Relaxed structures: Zr4PtCu

Films of Zr4PtCu with (100) faces were cut to different thicknesses. Each has the bulk's composition, and bare surfaces. The in-plane lattice was held at the bulk's, and all atoms relaxed.

The (100) surface of Zr4PtCu (I422), 6.6 Å film, relaxed in r2SCAN:
12
Lattice="5.2798 0 0 0 6.6816 0 0 0 18.4183" pbc="T T F"
Zr 3.98 1.142 6.769
Zr 1.299 5.54 6.769
Pt 2.64 3.341 7.405
Cu 0 3.341 7.488
Zr 1.335 1.101 8.648
Zr 3.945 5.58 8.648
Zr 3.975 2.239 9.77
Zr 1.305 4.442 9.77
Cu 2.64 0 10.93
Pt 0 0 11.013
Zr 1.341 2.199 11.649
Zr 3.939 4.483 11.649

The (100) surface of Zr4PtCu (I422), 6.6 Å film, relaxed in PBEsol:
12
Lattice="5.1822 0 0 0 6.6372 0 0 0 18.4183" pbc="T T F"
Zr 3.906 1.105 6.799
Zr 1.276 5.532 6.799
Pt 2.591 3.319 7.411
Cu 0 3.319 7.479
Zr 1.312 1.107 8.658
Zr 3.871 5.531 8.658
Zr 3.903 2.212 9.761
Zr 1.28 4.425 9.761
Cu 2.591 0 10.94
Pt 0 0 11.007
Zr 1.315 2.214 11.619
Zr 3.867 4.424 11.619

The (100) surface of Zr4PtCu (I422), 10.0 Å film, relaxed in r2SCAN:
18
Lattice="5.2798 0 0 0 6.6816 0 0 0 21.7369" pbc="T T F"
Zr 3.964 1.141 6.735
Zr 1.316 5.541 6.735
Cu 0 3.341 7.529
Pt 2.64 3.341 7.457
Zr 1.325 1.08 8.619
Zr 3.955 5.602 8.619
Zr 3.952 2.273 9.809
Zr 1.328 4.408 9.809
Pt 0 0 10.868
Cu 2.64 0 10.868
Zr 1.328 2.273 11.928
Zr 3.952 4.408 11.928
Zr 3.955 1.08 13.118
Zr 1.325 5.602 13.118
Cu 0 3.341 14.208
Pt 2.64 3.341 14.28
Zr 1.316 1.141 15.002
Zr 3.964 5.541 15.002

The (100) surface of Zr4PtCu (I422), 10.0 Å film, relaxed in PBEsol:
18
Lattice="5.1822 0 0 0 6.6372 0 0 0 21.7369" pbc="T T F"
Zr 3.89 1.102 6.777
Zr 1.292 5.536 6.777
Cu 0 3.319 7.537
Pt 2.591 3.319 7.472
Zr 1.302 1.081 8.641
Zr 3.88 5.556 8.641
Zr 3.878 2.264 9.816
Zr 1.304 4.374 9.816
Pt 0 0 10.868
Cu 2.591 0 10.868
Zr 1.304 2.264 11.921
Zr 3.878 4.374 11.921
Zr 3.88 1.081 13.096
Zr 1.302 5.556 13.096
Cu 0 3.319 14.2
Pt 2.591 3.319 14.265
Zr 1.292 1.102 14.96
Zr 3.89 5.536 14.96

The (100) surface of Zr4PtCu (I422), 13.3 Å film, relaxed in r2SCAN:
24
Lattice="5.2798 0 0 0 6.6816 0 0 0 25.0554" pbc="T T F"
Zr 3.961 1.133 6.734
Zr 1.319 5.548 6.734
Pt 2.64 3.341 7.444
Cu 0 3.341 7.51
Zr 1.322 1.074 8.621
Zr 3.958 5.607 8.621
Zr 3.952 2.273 9.773
Zr 1.328 4.409 9.773
Pt 0 0 10.925
Cu 2.64 0 10.895
Zr 1.307 2.271 11.89
Zr 3.973 4.411 11.89
Zr 3.947 1.07 13.165
Zr 1.333 5.612 13.165
Pt 2.64 3.341 14.13
Cu 0 3.341 14.16
Zr 1.312 1.068 15.283
Zr 3.967 5.613 15.283
Zr 3.962 2.267 16.434
Zr 1.318 4.415 16.434
Cu 2.64 0 17.546
Pt 0 0 17.612
Zr 1.321 2.207 18.321
Zr 3.959 4.474 18.321

The (100) surface of Zr4PtCu (I422), 13.3 Å film, relaxed in PBEsol:
24
Lattice="5.1822 0 0 0 6.6372 0 0 0 25.0554" pbc="T T F"
Zr 3.887 1.093 6.791
Zr 1.296 5.544 6.791
Cu 0 3.319 7.523
Pt 2.591 3.319 7.464
Zr 1.3 1.081 8.658
Zr 3.882 5.556 8.658
Zr 3.881 2.258 9.792
Zr 1.301 4.379 9.792
Pt 0 0 10.936
Cu 2.591 0 10.912
Zr 1.285 2.264 11.886
Zr 3.898 4.373 11.886
Zr 3.876 1.055 13.169
Zr 1.307 5.583 13.169
Cu 0 3.319 14.144
Pt 2.591 3.319 14.119
Zr 1.29 1.061 15.263
Zr 3.892 5.576 15.263
Zr 3.891 2.238 16.398
Zr 1.291 4.4 16.398
Cu 2.591 0 17.532
Pt 0 0 17.591
Zr 1.296 2.225 18.264
Zr 3.887 4.412 18.264
